Relaxed structures from a DFT study of gaseous ZnCl2(C2H4); name: dichloro(ethylene)zinc

They can include metastable forms and fragments. An ion may have rearranged or come apart. Learned potentials proposed many of the starting structures.

The neutral form of ZnCl2(C2H4) (2 C, 2 Cl, 4 H and 1 Zn atoms, singlet), relaxed in ωB97X-D3(BJ):
9
pbc="F F F"
Zn 1.462 0.037 -0.518
Cl 2.325 -1.636 0.465
Cl 1.44 1.728 -1.801
C -0.69 0.37 0.819
C -1.038 -0.413 -0.206
H -0.359 -0.054 1.762
H -0.751 1.451 0.746
H -0.999 -1.495 -0.125
H -1.39 0.011 -1.142

The cation of ZnCl2(C2H4) (2 C, 2 Cl, 4 H and 1 Zn atoms, charge +1, doublet), relaxed in ωB97X-D3(BJ):
9
pbc="F F F"
Zn 2.64 -0.569 -0.277
Cl 4.077 -1.825 0.481
Cl 1.027 0.695 -0.974
C -0.841 0.694 0.478
C -1.671 -0.136 -0.278
H -0.324 0.305 1.347
H -0.926 1.772 0.397
H -1.696 -1.207 -0.104
H -2.288 0.271 -1.071

The anion of ZnCl2(C2H4) (2 C, 2 Cl, 4 H and 1 Zn atoms, charge -1, doublet), relaxed in ωB97X-D3(BJ):
9
pbc="F F F"
Zn 0.898 -0.949 0.168
Cl 0.194 -3.011 0.699
Cl 2.795 -0.812 -1.022
C -0.986 0.736 -0.587
C -0.191 0.709 0.633
H -0.579 1.161 -1.499
H -1.856 0.095 -0.691
H 0.486 1.557 0.755
H -0.761 0.515 1.544

The neutral form of ZnCl(C2H4) (2 C, 1 Cl, 4 H and 1 Zn atoms, doublet), relaxed in ωB97X-D3(BJ):
8
pbc="F F F"
Zn 1.14 0.907 0.47
Cl 2.561 2.423 0.105
C -0.791 -0.449 -0.773
C -0.245 -0.474 0.586
H -1.585 0.237 -1.042
H -0.349 -1.044 -1.562
H -0.959 -0.182 1.358
H 0.229 -1.418 0.858

The cation of ZnCl(C2H4) (2 C, 1 Cl, 4 H and 1 Zn atoms, charge +1, singlet), relaxed in ωB97X-D3(BJ):
8
pbc="F F F"
Zn 0.977 0.952 0.028
Cl 2.442 2.381 0.069
C -0.677 -0.371 -0.662
C -0.409 -0.687 0.631
H -1.451 0.351 -0.917
H -0.205 -0.911 -1.483
H -0.961 -0.227 1.45
H 0.284 -1.488 0.884

The anion of ZnCl(C2H4) (2 C, 1 Cl, 4 H and 1 Zn atoms, charge -1, singlet), relaxed in ωB97X-D3(BJ):
8
pbc="F F F"
Zn 1.757 2.531 0.844
Cl -0.659 2.706 1.482
C 0.414 -1.062 -0.602
C -0.783 -0.685 -0.173
H 1.282 -0.424 -0.464
H 0.57 -2.014 -1.105
H -0.929 0.269 0.328
H -1.654 -1.321 -0.311
